Relaxed structures from a DFT study of AlH2Cp adsorbed on Al-terminated Al3Ta(110)

They can include metastable forms and reference structures, such as a clean host or a free molecule. Learned potentials proposed many of the starting structures, and made any amorphous part.

A slab (Al67C5H7Ta18), relaxed in rev-vdW-DF2 with the first 48 atoms held:
97
Lattice="10.8783 0 0 -2.7196 12.8247 0 0 0 25" pbc="T T F"
Al 1.36 2.138 6
Al 4.079 2.138 6
Al 6.799 2.138 6
Al 9.518 2.138 6
Al -1.36 6.412 6
Al 1.36 6.412 6
Al 4.079 6.412 6
Al 6.799 6.412 6
Al -1.36 10.687 6
Al 1.36 10.687 6
Al 4.079 10.687 6
Al 6.799 10.687 6
Al 0 0 7.36
Ta 2.72 0 7.36
Al 5.439 0 7.36
Ta 8.159 0 7.36
Ta 0 4.275 7.36
Al 2.72 4.275 7.36
Ta 5.439 4.275 7.36
Al 8.159 4.275 7.36
Al 0 8.55 7.36
Ta 2.72 8.55 7.36
Al 5.439 8.55 7.36
Ta 8.159 8.55 7.36
Al 1.36 2.138 8.72
Al 4.079 2.138 8.72
Al 6.799 2.138 8.72
Al 9.518 2.138 8.72
Al -1.36 6.412 8.72
Al 1.36 6.412 8.72
Al 4.079 6.412 8.72
Al 6.799 6.412 8.72
Al -1.36 10.687 8.72
Al 1.36 10.687 8.72
Al 4.079 10.687 8.72
Al 6.799 10.687 8.72
Ta 0 0 10.079
Al 2.72 0 10.079
Ta 5.439 0 10.079
Al 8.159 0 10.079
Al 0 4.275 10.079
Ta 2.72 4.275 10.079
Al 5.439 4.275 10.079
Ta 8.159 4.275 10.079
Ta 0 8.55 10.079
Al 2.72 8.55 10.079
Ta 5.439 8.55 10.079
Al 8.159 8.55 10.079
Al 1.359 2.141 11.41
Al 4.083 2.141 11.412
Al 6.797 2.137 11.407
Al 9.522 2.138 11.409
Al -1.358 6.407 11.414
Al 1.36 6.409 11.411
Al 4.08 6.415 11.414
Al 6.799 6.412 11.419
Al -1.361 10.682 11.403
Al 1.361 10.681 11.402
Al 4.08 10.694 11.421
Al 6.799 10.695 11.42
Ta 2.721 0.002 12.777
Ta 8.16 0.015 12.805
Ta 0.004 4.267 12.782
Ta 5.439 4.271 12.79
Ta 2.712 8.55 12.781
Ta 8.166 8.549 12.786
Al 2.721 4.279 12.996
Al 8.161 4.263 12.999
Al 0 8.531 12.994
Al 5.44 8.568 13.045
Al -2.708 12.808 12.99
Al 2.71 12.807 12.989
Al 1.372 2.144 14.038
Al 4.072 2.143 14.042
Al 1.359 6.409 14.045
Al -1.326 10.674 14.027
Al 1.327 10.673 14.026
Al 6.779 2.134 14.07
Al 9.548 2.136 14.077
Al 4.083 6.412 14.051
Al 6.801 6.412 14.056
Al 9.517 6.409 14.051
Al 3.995 10.637 14.123
Al 6.88 10.642 14.125
Al 5.433 12.379 15.435
H 4.225 11.137 15.816
H 6.641 11.135 15.819
H 9.664 3.526 16.4
H 6.971 3.674 16.37
C 8.986 2.692 16.579
C 7.549 2.773 16.576
C 9.353 1.416 17.01
C 7.038 1.546 16.995
H 5.986 1.296 17.131
C 8.148 0.647 17.234
H 10.368 1.049 17.152
H 5.377 12.618 17.916

A slab (Al67C5H7Ta18), relaxed in rev-vdW-DF2 with the first 48 atoms held:
97
Lattice="10.8783 0 0 -2.7196 12.8247 0 0 0 25" pbc="T T F"
Al 1.36 2.138 6
Al 4.079 2.138 6
Al 6.799 2.138 6
Al 9.518 2.138 6
Al -1.36 6.412 6
Al 1.36 6.412 6
Al 4.079 6.412 6
Al 6.799 6.412 6
Al -1.36 10.687 6
Al 1.36 10.687 6
Al 4.079 10.687 6
Al 6.799 10.687 6
Al 0 0 7.36
Ta 2.72 0 7.36
Al 5.439 0 7.36
Ta 8.159 0 7.36
Ta 0 4.275 7.36
Al 2.72 4.275 7.36
Ta 5.439 4.275 7.36
Al 8.159 4.275 7.36
Al 0 8.55 7.36
Ta 2.72 8.55 7.36
Al 5.439 8.55 7.36
Ta 8.159 8.55 7.36
Al 1.36 2.138 8.72
Al 4.079 2.138 8.72
Al 6.799 2.138 8.72
Al 9.518 2.138 8.72
Al -1.36 6.412 8.72
Al 1.36 6.412 8.72
Al 4.079 6.412 8.72
Al 6.799 6.412 8.72
Al -1.36 10.687 8.72
Al 1.36 10.687 8.72
Al 4.079 10.687 8.72
Al 6.799 10.687 8.72
Ta 0 0 10.079
Al 2.72 0 10.079
Ta 5.439 0 10.079
Al 8.159 0 10.079
Al 0 4.275 10.079
Ta 2.72 4.275 10.079
Al 5.439 4.275 10.079
Ta 8.159 4.275 10.079
Ta 0 8.55 10.079
Al 2.72 8.55 10.079
Ta 5.439 8.55 10.079
Al 8.159 8.55 10.079
Al 1.361 2.134 11.412
Al 4.077 2.137 11.408
Al 6.802 2.138 11.408
Al 9.516 2.134 11.411
Al -1.361 6.418 11.402
Al 1.361 6.418 11.403
Al 4.079 6.405 11.419
Al 6.799 6.405 11.422
Al -1.359 10.69 11.411
Al 1.358 10.693 11.413
Al 4.08 10.687 11.419
Al 6.799 10.685 11.414
Ta 2.718 0.007 12.784
Ta 8.161 0.005 12.788
Ta 0 4.272 12.777
Ta 5.439 4.26 12.805
Ta 8.166 8.55 12.782
Ta 2.712 8.551 12.786
Al 5.44 0.012 12.999
Al 2.709 4.293 12.988
Al 8.169 4.292 12.99
Al 5.439 8.532 13.045
Al 0 8.568 12.994
Al -2.719 12.82 12.995
Al 1.352 2.131 14.042
Al 9.531 2.132 14.038
Al -1.328 6.427 14.027
Al 1.325 6.426 14.026
Al -1.359 10.69 14.046
Al 4.054 2.14 14.072
Al 6.824 2.14 14.074
Al 3.996 6.46 14.122
Al 6.881 6.46 14.125
Al 1.362 10.689 14.05
Al 4.079 10.688 14.057
Al 6.796 10.689 14.051
Al 5.434 4.721 15.435
H 4.226 5.964 15.815
H 6.641 5.963 15.82
H 4.196 0.621 16.369
H 6.891 0.725 16.397
C 4.789 1.512 16.572
C 6.228 1.569 16.579
C 4.298 2.747 16.993
C 6.614 2.838 17.01
H 3.25 3.014 17.126
H 7.636 3.189 17.155
C 5.422 3.627 17.233
H 5.384 4.481 17.915

A slab (Al67C5H7Ta18), relaxed in rev-vdW-DF2 with the first 48 atoms held:
97
Lattice="10.8783 0 0 -2.7196 12.8247 0 0 0 25" pbc="T T F"
Al 1.36 2.138 6
Al 4.079 2.138 6
Al 6.799 2.138 6
Al 9.518 2.138 6
Al -1.36 6.412 6
Al 1.36 6.412 6
Al 4.079 6.412 6
Al 6.799 6.412 6
Al -1.36 10.687 6
Al 1.36 10.687 6
Al 4.079 10.687 6
Al 6.799 10.687 6
Al 0 0 7.36
Ta 2.72 0 7.36
Al 5.439 0 7.36
Ta 8.159 0 7.36
Ta 0 4.275 7.36
Al 2.72 4.275 7.36
Ta 5.439 4.275 7.36
Al 8.159 4.275 7.36
Al 0 8.55 7.36
Ta 2.72 8.55 7.36
Al 5.439 8.55 7.36
Ta 8.159 8.55 7.36
Al 1.36 2.138 8.72
Al 4.079 2.138 8.72
Al 6.799 2.138 8.72
Al 9.518 2.138 8.72
Al -1.36 6.412 8.72
Al 1.36 6.412 8.72
Al 4.079 6.412 8.72
Al 6.799 6.412 8.72
Al -1.36 10.687 8.72
Al 1.36 10.687 8.72
Al 4.079 10.687 8.72
Al 6.799 10.687 8.72
Ta 0 0 10.079
Al 2.72 0 10.079
Ta 5.439 0 10.079
Al 8.159 0 10.079
Al 0 4.275 10.079
Ta 2.72 4.275 10.079
Al 5.439 4.275 10.079
Ta 8.159 4.275 10.079
Ta 0 8.55 10.079
Al 2.72 8.55 10.079
Ta 5.439 8.55 10.079
Al 8.159 8.55 10.079
Al 1.36 2.14 11.407
Al 4.078 2.132 11.399
Al 6.801 2.131 11.399
Al 9.519 2.141 11.436
Al -1.359 6.409 11.434
Al 1.359 6.41 11.408
Al 4.079 6.418 11.398
Al 6.802 6.419 11.4
Al -1.363 10.684 11.419
Al 1.357 10.683 11.415
Al 4.076 10.688 11.415
Al 6.796 10.694 11.417
Ta 2.715 0.004 12.799
Ta 8.143 0.012 12.796
Ta 0.025 4.275 12.779
Ta 5.444 4.275 12.771
Ta 2.715 8.543 12.797
Ta 8.145 8.54 12.799
Al 2.741 4.274 12.96
Al 8.17 4.275 12.953
Al 5.431 8.565 12.996
Al 2.71 12.811 12.995
Al 10.873 0.015 13.057
Al -0.006 8.533 13.056
Al 4.081 2.136 14.021
Al 6.763 2.129 14.019
Al 1.371 2.164 14.049
Al 4.08 6.414 14.019
Al 6.761 6.419 14.02
Al 1.373 6.386 14.051
Al -1.37 10.683 14.061
Al 1.352 10.686 14.056
Al 4.078 10.694 14.054
Al 6.796 10.686 14.059
Al 9.471 2.119 14.169
Al 9.471 6.429 14.168
Al -0.464 4.274 15.44
H 9.4 2.838 15.795
H 9.395 5.706 15.793
H 3.544 2.968 16.725
H 3.516 5.65 16.737
C 2.659 3.586 16.871
C 2.644 5.012 16.876
C 1.372 3.122 17.125
C 1.347 5.446 17.132
H 1.068 2.084 17.258
C 0.495 4.274 17.264
H 1.02 6.476 17.271
H -0.374 4.263 17.93
